Relaxed crystal structures

AuAl (Pnma), relaxed in r2SCAN:
{"group": "Pnma", "cell": {"a": 6.127, "b": 3.627, "c": 6.215}, "sites": [["Au", "4c", 0.0078, 0.25, 0.187], ["Al", "4c", 0.1759, 0.25, 0.5769]]}

Au3Al4 (I4/mmm), relaxed in r2SCAN:
{"group": "I4/mmm", "cell": {"a": 4.326, "c": 12.971}, "sites": [["Au", "2a", 0, 0, 0], ["Au", "4e", 0, 0, 0.2819], ["Al", "8g", 0, 0.5, 0.1123]]}

AuAl2 (I4/mcm), relaxed in r2SCAN:
{"group": "I4/mcm", "cell": {"a": 6.21, "c": 5.377}, "sites": [["Au", "4a", 0, 0, 0.25], ["Al", "8h", 0.1502, 0.6502, 0]]}

AuAl (P213), relaxed in r2SCAN:
{"group": "P2_13", "cell": {"a": 5.095}, "sites": [["Au", "4a", 0.1733, 0.1733, 0.1733], ["Al", "4a", 0.8442, 0.8442, 0.8442]]}
